Relaxed structures: P63mc BeO(10-10) on Cmc21 SrBi2Ta2O9(110)

6 cells of BeO(10-10) on 1 of SrBi2Ta2O9(110), with [1-210] along [001]; the film is strained by +2.6% and −3.2% in the plane and −0.1% along its normal. The learned potential PET-MAD placed the film on the substrate, for up to three pairs of terminations. DFT then relaxed up to 6 Å on each side of the interface, with the rest of the substrate held and the rest of the film rigid, and the same atoms of each slab alone.

The interface (84 Be, 16 Bi, 156 O, 8 Sr and 16 Ta atoms), relaxed in r2SCAN+rVV10:
280
Lattice="5.518 0 0 0 12.6828 0 0 0 51.2" pbc="T T F"
O 4.384 2.935 6.626
Bi 5.144 12.446 7.529
O 4.402 6.857 7.601
O 2.932 0.794 7.755
Ta 3.066 2.692 7.845
O 2.576 4.728 7.78
Sr 0.105 4.697 7.895
O 3.942 10.881 8.257
O 1.067 10.964 8.27
Ta 3.025 6.511 8.734
O 1.325 2.687 9.051
O 4.146 2.891 9.334
Bi 5.328 9.42 9.335
O 2.636 8.227 9.389
O 5.325 0.382 9.53
Bi 2.518 11.798 9.625
O 1.29 5.866 9.815
O 4.091 5.793 10.092
Ta 0.131 2.049 10.449
O 1.242 10.315 10.879
O 4.011 10.302 10.925
Sr 2.751 3.953 11.03
O 0.146 3.862 11.239
Ta 0.133 6.027 11.354
O 0.121 7.863 11.457
O 1.548 1.545 11.669
Bi 2.526 8.796 11.747
O 4.291 1.6 11.869
O 1.605 5.697 12.606
Bi 5.305 11.14 12.698
O 4.364 5.646 12.837
O 2.911 12.071 13.094
Ta 2.833 1.266 13.165
O 2.891 3.369 13.391
Sr 0.034 3.321 13.605
O 1.296 9.641 13.553
O 4.055 9.617 13.659
Ta 2.833 5.368 14.082
O 1.41 1.364 14.507
O 4.169 1.327 14.672
O 2.911 7.098 14.817
Bi 5.305 8.108 14.855
Bi 2.546 10.609 15.072
O 0.152 11.62 15.109
O 1.41 4.707 15.254
O 4.169 4.671 15.419
Ta 0.073 0.667 15.845
Sr 2.792 2.714 16.322
O 1.296 9.101 16.267
O 4.055 9.077 16.374
O 0.132 2.666 16.535
Ta 0.073 4.769 16.762
O 0.152 6.647 16.832
O 1.605 0.389 17.09
Bi 2.546 7.578 17.229
O 4.364 0.338 17.32
O 1.605 4.49 18.006
Bi 5.305 9.933 18.098
O 4.364 4.439 18.237
O 2.911 10.864 18.494
Ta 2.833 0.059 18.564
O 2.891 2.162 18.791
Sr 0.034 2.114 19.005
O 1.296 8.434 18.953
O 4.055 8.41 19.059
Ta 2.833 4.161 19.481
O 1.41 0.157 19.907
O 4.169 0.12 20.072
O 2.911 5.891 20.217
Bi 5.305 6.901 20.255
Bi 2.546 9.402 20.471
O 0.152 10.413 20.509
O 1.41 3.501 20.654
O 4.169 3.464 20.819
Ta 0.073 12.143 21.245
Sr 2.792 1.507 21.721
O 1.296 7.894 21.667
O 4.055 7.87 21.773
O 0.132 1.459 21.935
Ta 0.073 3.562 22.162
O 0.152 5.44 22.232
O 1.605 11.865 22.489
Bi 2.546 6.371 22.629
O 4.364 11.813 22.72
O 1.705 3.315 23.248
Bi 5.325 8.71 23.522
O 4.446 3.163 23.704
O 2.914 9.683 23.803
Ta 2.861 11.493 23.967
O 2.842 0.96 24.141
Sr 5.507 0.797 24.299
O 1.329 7.293 24.363
O 4.06 7.234 24.464
Ta 2.845 2.908 24.782
O 1.347 11.606 25.299
O 2.834 4.663 25.486
O 1.035 2.536 25.644
Bi 5.456 5.816 25.687
O 3.969 11.567 25.651
Bi 2.668 8.074 26.049
O 5.481 9.275 25.968
O 3.668 2.188 26.412
Ta 0.122 11.006 26.568
O 1.403 6.613 27.046
O 5.469 0.42 27.119
O 4.041 6.675 27.128
Ta 0.043 2.376 27.171
O 5.039 4.184 27.419
Sr 2.631 0.284 27.683
Bi 2.86 4.95 27.689
O 1.065 10.89 28.185
O 1.444 2.404 28.404
Be 1.187 11.273 29.81
O 3.979 0.158 29.884
Be 1.299 2.873 29.928
O 4 8.645 29.938
O 1.278 0.162 29.956
O 1.273 4.439 30.027
O 3.979 4.401 30.015
O 1.242 8.621 29.978
Be 1.236 7.148 30.154
Be 4.018 7.173 30.16
Be 3.993 11.354 30.24
Be 4.003 2.919 30.315
Be 5.419 0.661 30.586
Be 5.409 4.907 30.634
Be 2.618 9.142 30.58
Be 5.382 9.143 30.582
O 2.609 10.757 30.633
Be 2.597 0.659 30.689
O 2.645 2.29 30.734
O 5.389 2.296 30.655
Be 2.603 4.904 30.734
O 2.636 6.535 30.651
O 5.377 6.532 30.664
O 5.369 10.763 30.664
O 5.381 0.187 32.24
O 2.631 0.174 32.271
Be 2.613 2.796 32.305
Be 5.41 2.796 32.278
O 2.628 4.415 32.307
O 5.384 4.411 32.274
Be 5.383 7.047 32.286
Be 2.628 7.055 32.291
O 2.628 8.648 32.266
O 5.38 8.645 32.265
Be 2.598 11.241 32.252
Be 5.401 11.254 32.256
Be 1.241 0.663 33.014
Be 4.013 0.669 33.016
O 1.246 2.29 33.024
O 4.014 2.298 33.017
Be 1.24 4.905 33.028
Be 4.014 4.904 33.031
O 1.247 6.53 33.007
O 4.006 6.529 33.011
Be 1.243 9.131 33.008
Be 4.006 9.141 33.009
O 1.241 10.755 33.012
O 4.002 10.762 33.001
O 1.246 0.186 34.589
O 4.005 0.186 34.589
Be 1.246 2.799 34.579
Be 4.005 2.799 34.579
O 1.246 4.413 34.589
O 4.005 4.413 34.589
Be 1.246 7.027 34.579
Be 4.005 7.027 34.579
O 1.246 8.641 34.589
O 4.005 8.641 34.589
Be 1.246 11.254 34.579
Be 4.005 11.254 34.579
O 2.626 2.3 35.343
O 5.385 2.3 35.343
O 2.626 6.528 35.343
O 5.385 6.528 35.343
O 2.626 10.755 35.343
O 5.385 10.755 35.343
Be 2.626 0.685 35.353
Be 5.385 0.685 35.353
Be 2.626 4.913 35.353
Be 5.385 4.913 35.353
Be 2.626 9.141 35.353
Be 5.385 9.141 35.353
O 2.626 0.186 36.915
O 5.385 0.186 36.915
Be 2.626 2.799 36.905
Be 5.385 2.799 36.905
O 2.626 4.413 36.915
O 5.385 4.413 36.915
Be 2.626 7.027 36.905
Be 5.385 7.027 36.905
O 2.626 8.641 36.915
O 5.385 8.641 36.915
Be 2.626 11.254 36.905
Be 5.385 11.254 36.905
Be 1.246 0.685 37.679
Be 4.005 0.685 37.679
O 1.246 2.3 37.669
O 4.005 2.3 37.669
Be 1.246 4.913 37.679
Be 4.005 4.913 37.679
O 1.246 6.528 37.669
O 4.005 6.528 37.669
Be 1.246 9.141 37.679
Be 4.005 9.141 37.679
O 1.246 10.755 37.669
O 4.005 10.755 37.669
O 1.246 0.186 39.242
O 4.005 0.186 39.242
Be 1.246 2.799 39.231
Be 4.005 2.799 39.231
O 1.246 4.413 39.242
O 4.005 4.413 39.242
Be 1.246 7.027 39.231
Be 4.005 7.027 39.231
O 1.246 8.641 39.242
O 4.005 8.641 39.242
Be 1.246 11.254 39.231
Be 4.005 11.254 39.231
Be 2.626 0.685 40.006
Be 5.385 0.685 40.006
O 2.626 2.3 39.996
O 5.385 2.3 39.996
Be 2.626 4.913 40.006
Be 5.385 4.913 40.006
O 2.626 6.528 39.996
O 5.385 6.528 39.996
Be 2.626 9.141 40.006
Be 5.385 9.141 40.006
O 2.626 10.755 39.996
O 5.385 10.755 39.996
O 2.626 0.183 41.567
O 5.385 0.183 41.567
Be 2.625 2.787 41.566
Be 5.384 2.787 41.566
O 2.626 4.411 41.567
O 5.385 4.411 41.567
Be 2.625 7.014 41.566
Be 5.384 7.014 41.566
O 2.626 8.638 41.567
O 5.385 8.638 41.567
Be 2.625 11.242 41.566
Be 5.384 11.242 41.566
Be 1.246 0.693 42.283
Be 4.005 0.693 42.283
O 1.246 2.296 42.308
O 4.005 2.296 42.308
Be 1.246 4.92 42.283
Be 4.005 4.92 42.283
O 1.246 6.524 42.308
O 4.005 6.524 42.308
Be 1.246 9.148 42.283
Be 4.005 9.148 42.283
O 1.246 10.752 42.308
O 4.005 10.752 42.308
O 1.245 0.182 43.903
O 4.004 0.182 43.903
O 1.245 4.409 43.903
O 4.004 4.409 43.903
O 1.245 8.637 43.903
O 4.004 8.637 43.903
Be 1.245 2.782 43.97
Be 4.004 2.782 43.97
Be 1.245 7.009 43.97
Be 4.004 7.009 43.97
Be 1.245 11.237 43.97
Be 4.004 11.237 43.97
Be 2.624 0.805 44.378
Be 5.383 0.805 44.378
Be 2.624 5.033 44.378
Be 5.383 5.033 44.378
Be 2.624 9.26 44.378
Be 5.383 9.26 44.378
O 2.624 2.283 44.603
O 5.383 2.283 44.603
O 2.624 6.511 44.603
O 5.383 6.511 44.603
O 2.624 10.739 44.603
O 5.383 10.739 44.603

The strained slab of P63mc BeO(10-10) alone (84 Be and 84 O atoms), relaxed in r2SCAN+rVV10:
168
Lattice="5.518 0 0 0 12.6828 0 0 0 28" pbc="T T F"
O 1.267 0.165 6.676
O 4.026 0.165 6.676
O 1.267 4.393 6.677
O 4.026 4.393 6.676
O 1.267 8.62 6.676
O 4.026 8.62 6.676
Be 1.267 2.917 6.895
Be 4.026 2.917 6.895
Be 1.267 7.144 6.895
Be 4.026 7.144 6.895
Be 1.267 11.372 6.895
Be 4.026 11.372 6.895
Be 2.646 0.666 7.303
Be 5.405 0.665 7.303
Be 2.646 4.893 7.303
Be 5.405 4.893 7.303
Be 2.646 9.121 7.303
Be 5.405 9.121 7.303
O 2.646 2.295 7.375
O 5.405 2.295 7.375
O 2.646 6.523 7.375
O 5.405 6.523 7.375
O 2.646 10.75 7.375
O 5.405 10.75 7.375
O 2.647 0.179 8.978
O 5.406 0.179 8.978
Be 2.646 2.801 9
Be 5.405 2.801 9
O 2.647 4.406 8.978
O 5.406 4.407 8.978
Be 2.646 7.028 9
Be 5.405 7.029 9
O 2.647 8.634 8.978
O 5.405 8.634 8.978
Be 2.646 11.256 9
Be 5.405 11.256 9
Be 1.267 0.666 9.72
Be 4.026 0.666 9.72
O 1.267 2.294 9.722
O 4.026 2.294 9.722
Be 1.267 4.894 9.72
Be 4.026 4.894 9.72
O 1.267 6.521 9.722
O 4.026 6.521 9.722
Be 1.267 9.121 9.72
Be 4.026 9.121 9.72
O 1.267 10.749 9.722
O 4.026 10.749 9.722
O 1.267 0.181 11.297
O 4.026 0.181 11.297
Be 1.267 2.794 11.287
Be 4.026 2.794 11.287
O 1.267 4.408 11.297
O 4.026 4.408 11.297
Be 1.267 7.021 11.287
Be 4.026 7.021 11.287
O 1.267 8.636 11.297
O 4.026 8.636 11.297
Be 1.267 11.249 11.287
Be 4.026 11.249 11.287
Be 2.646 0.68 12.061
Be 5.405 0.68 12.061
O 2.647 2.295 12.051
O 5.406 2.295 12.051
Be 2.646 4.908 12.061
Be 5.405 4.908 12.061
O 2.647 6.522 12.051
O 5.406 6.522 12.051
Be 2.646 9.136 12.061
Be 5.405 9.136 12.061
O 2.647 10.75 12.051
O 5.406 10.75 12.051
O 2.647 0.181 13.623
O 5.406 0.181 13.623
Be 2.647 2.794 13.613
Be 5.405 2.794 13.613
O 2.647 4.408 13.623
O 5.406 4.408 13.623
Be 2.647 7.021 13.613
Be 5.405 7.021 13.613
O 2.647 8.636 13.623
O 5.406 8.636 13.623
Be 2.647 11.249 13.613
Be 5.405 11.249 13.613
Be 1.267 0.68 14.387
Be 4.026 0.68 14.387
O 1.267 2.295 14.377
O 4.026 2.295 14.377
Be 1.267 4.908 14.387
Be 4.026 4.908 14.387
O 1.267 6.522 14.377
O 4.026 6.522 14.377
Be 1.267 9.136 14.387
Be 4.026 9.136 14.387
O 1.267 10.75 14.377
O 4.026 10.75 14.377
O 1.267 0.181 15.95
O 4.026 0.181 15.95
Be 1.267 2.794 15.939
Be 4.026 2.794 15.939
O 1.267 4.408 15.95
O 4.026 4.408 15.95
Be 1.267 7.021 15.939
Be 4.026 7.021 15.939
O 1.267 8.636 15.95
O 4.026 8.636 15.95
Be 1.267 11.249 15.939
Be 4.026 11.249 15.939
Be 2.646 0.68 16.714
Be 5.405 0.68 16.714
O 2.647 2.295 16.704
O 5.406 2.295 16.704
Be 2.646 4.908 16.714
Be 5.405 4.908 16.714
O 2.647 6.522 16.704
O 5.406 6.522 16.704
Be 2.646 9.136 16.714
Be 5.405 9.136 16.714
O 2.647 10.75 16.704
O 5.406 10.75 16.704
O 2.647 0.178 18.275
O 5.406 0.178 18.275
Be 2.646 2.782 18.274
Be 5.405 2.782 18.274
O 2.647 4.405 18.275
O 5.406 4.405 18.275
Be 2.646 7.009 18.274
Be 5.405 7.009 18.274
O 2.647 8.633 18.275
O 5.406 8.633 18.275
Be 2.646 11.237 18.274
Be 5.405 11.237 18.274
Be 1.267 0.688 18.991
Be 4.026 0.688 18.991
O 1.266 2.291 19.016
O 4.025 2.291 19.016
Be 1.267 4.915 18.991
Be 4.026 4.915 18.991
O 1.266 6.519 19.016
O 4.025 6.519 19.016
Be 1.267 9.143 18.991
Be 4.026 9.143 18.991
O 1.266 10.746 19.016
O 4.025 10.746 19.016
O 1.266 0.177 20.611
O 4.025 0.177 20.611
O 1.266 4.404 20.611
O 4.025 4.404 20.611
O 1.266 8.632 20.611
O 4.025 8.632 20.611
Be 1.266 2.777 20.678
Be 4.025 2.777 20.678
Be 1.266 7.004 20.678
Be 4.025 7.004 20.678
Be 1.266 11.232 20.678
Be 4.025 11.232 20.678
Be 2.645 0.8 21.086
Be 5.404 0.8 21.086
Be 2.645 5.028 21.086
Be 5.404 5.028 21.086
Be 2.645 9.255 21.086
Be 5.404 9.255 21.086
O 2.645 2.278 21.311
O 5.404 2.278 21.311
O 2.645 6.506 21.311
O 5.404 6.506 21.311
O 2.645 10.733 21.311
O 5.404 10.733 21.311

The interface (84 Be, 16 Bi, 156 O, 8 Sr and 16 Ta atoms), relaxed in r2SCAN+rVV10:
280
Lattice="5.518 0 0 0 12.6828 0 0 0 51.2" pbc="T T F"
O 1.288 2.88 6.588
O 1.29 6.803 7.423
Bi 5.273 12.46 7.44
O 3.264 0.934 7.487
Ta 2.679 2.717 7.735
O 3.148 4.703 7.66
Sr 0.076 4.666 7.853
O 1.182 10.9 8.202
O 4.048 10.924 8.207
Ta 2.616 6.498 8.611
O 4.353 2.807 9.123
O 1.596 2.759 9.248
O 2.967 8.201 9.303
Bi 5.343 9.416 9.26
O 0.129 0.379 9.435
Bi 2.545 11.751 9.593
O 4.311 5.867 9.844
O 1.507 5.699 9.869
Ta 0.049 2.052 10.389
O 1.322 10.308 10.813
O 4.072 10.301 10.871
Sr 2.893 3.949 10.969
O 0.139 3.878 11.203
Ta 0.047 5.983 11.287
O 0.293 7.828 11.331
O 1.54 1.565 11.688
Bi 2.533 8.765 11.722
O 4.296 1.582 11.767
O 1.605 5.697 12.551
Bi 5.305 11.14 12.642
O 4.364 5.646 12.781
O 2.911 12.071 13.039
Ta 2.833 1.266 13.109
O 2.891 3.369 13.335
Sr 0.034 3.321 13.549
O 1.296 9.641 13.497
O 4.055 9.617 13.604
Ta 2.833 5.368 14.026
O 1.41 1.364 14.452
O 4.169 1.327 14.616
O 2.911 7.098 14.762
Bi 5.305 8.108 14.799
Bi 2.546 10.609 15.016
O 0.152 11.62 15.054
O 1.41 4.707 15.199
O 4.169 4.671 15.364
Ta 0.073 0.667 15.789
O 1.296 9.101 16.212
Sr 2.792 2.714 16.266
O 4.055 9.077 16.318
O 0.132 2.666 16.48
Ta 0.073 4.769 16.706
O 0.152 6.647 16.777
O 1.605 0.389 17.034
Bi 2.546 7.578 17.173
O 4.364 0.338 17.265
O 1.605 4.49 17.951
Bi 5.305 9.933 18.042
O 4.364 4.439 18.181
O 2.911 10.864 18.438
Ta 2.833 0.059 18.509
O 2.891 2.162 18.735
Sr 0.034 2.114 18.949
O 1.296 8.434 18.897
O 4.055 8.41 19.004
Ta 2.833 4.161 19.426
O 1.41 0.157 19.852
O 4.169 0.12 20.016
O 2.911 5.891 20.162
Bi 5.305 6.901 20.199
Bi 2.546 9.402 20.416
O 0.152 10.413 20.453
O 1.41 3.501 20.599
O 4.169 3.464 20.764
Ta 0.073 12.143 21.189
O 1.296 7.894 21.611
Sr 2.792 1.507 21.666
O 4.055 7.87 21.718
O 0.132 1.459 21.88
Ta 0.073 3.562 22.106
O 0.152 5.44 22.177
O 1.605 11.865 22.434
Bi 2.546 6.371 22.573
O 4.364 11.813 22.664
O 4.119 3.255 23.339
Bi 5.317 8.74 23.477
O 1.353 3.181 23.578
O 3.094 9.706 23.826
Ta 2.794 11.515 23.929
O 2.829 0.936 24.064
Sr 0.144 0.767 24.217
O 4.107 7.199 24.37
O 1.365 7.291 24.361
Ta 2.846 2.863 24.766
O 1.407 11.464 25.309
O 2.899 4.606 25.497
O 4.065 11.806 25.532
Bi 0.027 5.808 25.623
O 4.603 2.335 25.689
O 5.342 9.313 25.906
Bi 2.835 8.065 25.994
O 1.99 2.149 26.363
Ta 5.385 11.031 26.575
O 1.504 6.622 27.034
O 4.148 6.632 27.023
O 0.375 0.326 27.227
Ta 0.117 2.291 27.187
O 0.582 4.115 27.37
Bi 2.707 4.949 27.664
Sr 2.982 0.286 27.763
O 4.516 10.886 28.227
O 4.243 2.336 28.432
Be 4.431 11.242 29.857
O 1.652 0.125 29.954
O 4.349 0.129 30.011
Be 4.342 2.833 29.954
O 1.642 4.362 30.042
O 1.625 8.604 29.981
O 4.383 8.581 30.024
O 4.357 4.398 30.053
Be 1.609 7.136 30.222
Be 4.389 7.108 30.198
Be 1.632 11.319 30.288
Be 1.625 2.884 30.357
Be 0.21 0.626 30.638
Be 0.242 9.106 30.624
Be 3.009 9.106 30.622
Be 3.031 0.624 30.745
O 0.242 2.26 30.705
Be 0.215 4.865 30.669
O 0.248 6.492 30.709
O 2.991 6.495 30.695
O 0.255 10.726 30.703
O 3.016 10.72 30.681
O 2.987 2.256 30.766
Be 3.026 4.862 30.756
O 0.246 0.148 32.29
O 2.999 0.137 32.32
Be 0.219 2.758 32.319
Be 3.017 2.759 32.342
O 0.243 4.373 32.314
O 3 4.377 32.34
Be 0.243 7.006 32.331
Be 3 7.012 32.335
O 0.248 8.604 32.308
O 3 8.606 32.308
Be 0.225 11.215 32.299
Be 3.029 11.202 32.298
O 4.38 6.49 33.05
Be 4.384 9.092 33.049
O 1.625 10.721 33.043
Be 1.615 0.631 33.061
Be 4.387 0.626 33.059
O 1.616 2.26 33.058
O 4.382 2.253 33.066
Be 1.615 4.863 33.069
Be 4.387 4.864 33.067
O 1.621 6.488 33.053
Be 1.622 9.1 33.051
O 4.386 10.715 33.055
O 1.621 0.146 34.631
O 4.38 0.146 34.631
Be 1.621 2.759 34.621
Be 4.38 2.759 34.621
O 1.621 4.374 34.631
O 4.38 4.374 34.631
Be 1.621 6.987 34.621
Be 4.38 6.987 34.621
O 1.621 8.601 34.631
O 4.38 8.601 34.631
Be 1.621 11.214 34.621
Be 4.38 11.214 34.621
Be 0.241 0.646 35.395
Be 3 0.646 35.395
O 0.242 2.26 35.385
O 3.001 2.26 35.385
Be 0.241 4.873 35.395
Be 3 4.873 35.395
O 0.242 6.488 35.385
O 3.001 6.488 35.385
Be 0.241 9.101 35.395
Be 3 9.101 35.395
O 0.242 10.715 35.385
O 3.001 10.715 35.385
Be 0.241 2.759 36.947
Be 3 2.759 36.947
Be 0.241 6.987 36.947
Be 3 6.987 36.947
Be 0.241 11.214 36.947
Be 3 11.214 36.947
O 0.242 0.146 36.957
O 3.001 0.146 36.957
O 0.242 4.374 36.957
O 3.001 4.374 36.957
O 0.242 8.601 36.957
O 3.001 8.601 36.957
Be 1.621 0.646 37.721
Be 4.38 0.646 37.721
O 1.621 2.26 37.712
O 4.38 2.26 37.712
Be 1.621 4.873 37.721
Be 4.38 4.873 37.721
O 1.621 6.488 37.712
O 4.38 6.488 37.712
Be 1.621 9.101 37.721
Be 4.38 9.101 37.721
O 1.621 10.715 37.712
O 4.38 10.715 37.712
O 1.621 0.146 39.284
O 4.38 0.146 39.284
Be 1.621 2.759 39.274
Be 4.38 2.759 39.274
O 1.621 4.374 39.284
O 4.38 4.374 39.284
Be 1.621 6.987 39.274
Be 4.38 6.987 39.274
O 1.621 8.601 39.284
O 4.38 8.601 39.284
Be 1.621 11.214 39.274
Be 4.38 11.214 39.274
Be 0.241 0.646 40.048
Be 3 0.646 40.048
O 0.242 2.26 40.038
O 3.001 2.26 40.038
Be 0.241 4.873 40.048
Be 3 4.873 40.048
O 0.242 6.488 40.038
O 3.001 6.488 40.038
Be 0.241 9.101 40.048
Be 3 9.101 40.048
O 0.242 10.715 40.038
O 3.001 10.715 40.038
O 0.242 0.143 41.609
O 3.001 0.143 41.609
Be 0.241 2.747 41.608
Be 3 2.747 41.608
O 0.242 4.371 41.609
O 3.001 4.371 41.609
Be 0.241 6.975 41.608
Be 3 6.975 41.608
O 0.242 8.598 41.609
O 3.001 8.598 41.609
Be 0.241 11.202 41.608
Be 3 11.202 41.608
Be 1.621 0.653 42.325
Be 4.38 0.653 42.325
Be 1.621 4.881 42.325
Be 4.38 4.881 42.325
Be 1.621 9.108 42.325
Be 4.38 9.108 42.325
O 1.62 2.257 42.35
O 4.379 2.257 42.35
O 1.62 6.484 42.35
O 4.379 6.484 42.35
O 1.62 10.712 42.35
O 4.379 10.712 42.35
O 1.62 0.142 43.945
O 4.379 0.142 43.945
O 1.62 4.37 43.945
O 4.379 4.37 43.945
O 1.62 8.597 43.945
O 4.379 8.597 43.945
Be 1.62 2.742 44.012
Be 4.379 2.742 44.012
Be 1.62 6.97 44.012
Be 4.379 6.97 44.012
Be 1.62 11.197 44.012
Be 4.379 11.197 44.012
Be 0.24 0.765 44.42
Be 2.999 0.765 44.42
Be 0.24 4.993 44.42
Be 2.999 4.993 44.42
Be 0.24 9.221 44.42
Be 2.999 9.221 44.42
O 0.24 2.244 44.645
O 2.999 2.244 44.645
O 0.24 6.471 44.645
O 2.999 6.471 44.645
O 0.24 10.699 44.645
O 2.999 10.699 44.645
